Relaxed structures: FrK2NbO4

Shear strain was applied to FrK2NbO4 between [110] and [001]. The strain is the decrease of the right angle between them, in hundredths of a radian. Indices refer to the conventional cell of the ordered crystal (I-42m). Only the atoms relaxed in the strained cells.

FrK2NbO4 (I-42m), relaxed in PBEsol:
{"group": "I-42m", "cell": {"a": 6.485, "c": 8.183}, "sites": [["Fr", "2a", 0, 0, 0], ["K", "4d", 0, 0.5, 0.25], ["Nb", "2b", 0, 0, 0.5], ["O", "8i", 0.1666, 0.1666, 0.3712]]}

FrK2NbO4 (I-42m), +1.5% shear strain between [110] and [001], relaxed in HSE06:
{"group": "Cm", "cell": {"a": 8.426, "b": 9.225, "c": 6.2, "beta": 131.94}, "sites": [["Fr", "2a", 0.0004, 0, 0.0009], ["K", "4b", 0.0005, 0.2495, 0.501], ["Nb", "2a", 0, 0.5, 0.0001], ["O", "2a", 0.2873, 0.5, 0.329], ["O", "2a", 0.4616, 0, 0.67], ["O", "4b", 0.3748, 0.1648, 0.999]]}

FrK2NbO4 (I-42m), +1.5% shear strain between [110] and [001], relaxed in PBEsol:
{"group": "Cm", "cell": {"a": 8.184, "b": 9.172, "c": 6.1, "beta": 131.26}, "sites": [["Fr", "2a", 0.0004, 0, 0.0009], ["K", "4b", 0.0004, 0.2495, 0.5009], ["Nb", "2a", 0.0001, 0.5, 0.0002], ["O", "2a", 0.2932, 0.5, 0.3334], ["O", "2a", 0.4647, 0, 0.6669], ["O", "4b", 0.3704, 0.1666, 0.9984]]}

FrK2NbO4 (I-42m), +1.5% shear strain between [110] and [001], relaxed in r2SCAN:
{"group": "Cm", "cell": {"a": 8.24, "b": 9.239, "c": 6.144, "beta": 131.25}, "sites": [["Fr", "2a", 0.0005, 0, 0.001], ["K", "4b", 0.0004, 0.2494, 0.5008], ["Nb", "2a", 0.0001, 0.5, 0.0001], ["O", "2a", 0.2912, 0.5, 0.3312], ["O", "2a", 0.4658, 0, 0.6696], ["O", "4b", 0.3709, 0.1654, 0.9982]]}

FrK2NbO4 (I-42m), +3% shear strain between [110] and [001], relaxed in HSE06:
{"group": "Cm", "cell": {"a": 8.426, "b": 9.225, "c": 6.153, "beta": 131.47}, "sites": [["Fr", "2a", 0.0006, 0, 0.0016], ["K", "4b", 0.0007, 0.249, 0.5017], ["Nb", "2a", 0.0002, 0.5, 0.0003], ["O", "2a", 0.2848, 0.5, 0.3302], ["O", "2a", 0.4655, 0, 0.6712], ["O", "4b", 0.3738, 0.1648, 0.9967]]}

FrK2NbO4 (I-42m), +3% shear strain between [110] and [001], relaxed in PBEsol:
{"group": "Cm", "cell": {"a": 8.185, "b": 9.172, "c": 6.054, "beta": 130.78}, "sites": [["Fr", "2a", 0.0007, 0, 0.0017], ["K", "4b", 0.0008, 0.2489, 0.5018], ["Nb", "2a", 0.0002, 0.5, 0.0005], ["O", "2a", 0.291, 0.5, 0.3333], ["O", "2a", 0.467, 0, 0.6669], ["O", "4b", 0.3698, "1/6", 0.997]]}

FrK2NbO4 (I-42m), +3% shear strain between [110] and [001], relaxed in r2SCAN:
{"group": "Cm", "cell": {"a": 8.241, "b": 9.239, "c": 6.098, "beta": 130.77}, "sites": [["Fr", "2a", 0.0008, 0, 0.0019], ["K", "4b", 0.0008, 0.2488, 0.5018], ["Nb", "2a", 0.0001, 0.5, 0.0001], ["O", "2a", 0.2888, 0.5, 0.3309], ["O", "2a", 0.468, 0, 0.6694], ["O", "4b", 0.3704, 0.1655, 0.997]]}

FrK2NbO4 (I-42m), +4.5% shear strain between [110] and [001], relaxed in HSE06:
{"group": "Cm", "cell": {"a": 8.428, "b": 9.225, "c": 6.107, "beta": 131.0}, "sites": [["Fr", "2a", 0.0005, 0, 0.0021], ["K", "4b", 0.0009, 0.2486, 0.5024], ["Nb", "2a", 0.0003, 0.5, 0.0005], ["O", "2a", 0.2824, 0.5, 0.3308], ["O", "2a", 0.4687, 0, 0.6719], ["O", "4b", 0.3731, 0.1648, 0.995]]}

FrK2NbO4 (I-42m), +4.5% shear strain between [110] and [001], relaxed in PBEsol:
{"group": "Cm", "cell": {"a": 8.186, "b": 9.172, "c": 6.009, "beta": 130.3}, "sites": [["Fr", "2a", 0.001, 0, 0.0025], ["K", "4b", 0.0012, 0.2484, 0.5028], ["Nb", "2a", 0.0003, 0.5, 0.0007], ["O", "2a", 0.2888, 0.5, 0.333], ["O", "2a", 0.4691, 0, 0.6667], ["O", "4b", 0.3692, 0.1667, 0.9958]]}

FrK2NbO4 (I-42m), +4.5% shear strain between [110] and [001], relaxed in r2SCAN:
{"group": "Cm", "cell": {"a": 8.242, "b": 9.239, "c": 6.052, "beta": 130.29}, "sites": [["Fr", "2a", 0.0011, 0, 0.0028], ["K", "4b", 0.0011, 0.2484, 0.5026], ["Nb", "2a", 0.0002, 0.5, 0.0006], ["O", "2a", 0.2867, 0.5, 0.331], ["O", "2a", 0.4706, 0, 0.6699], ["O", "4b", 0.3696, 0.1655, 0.9952]]}
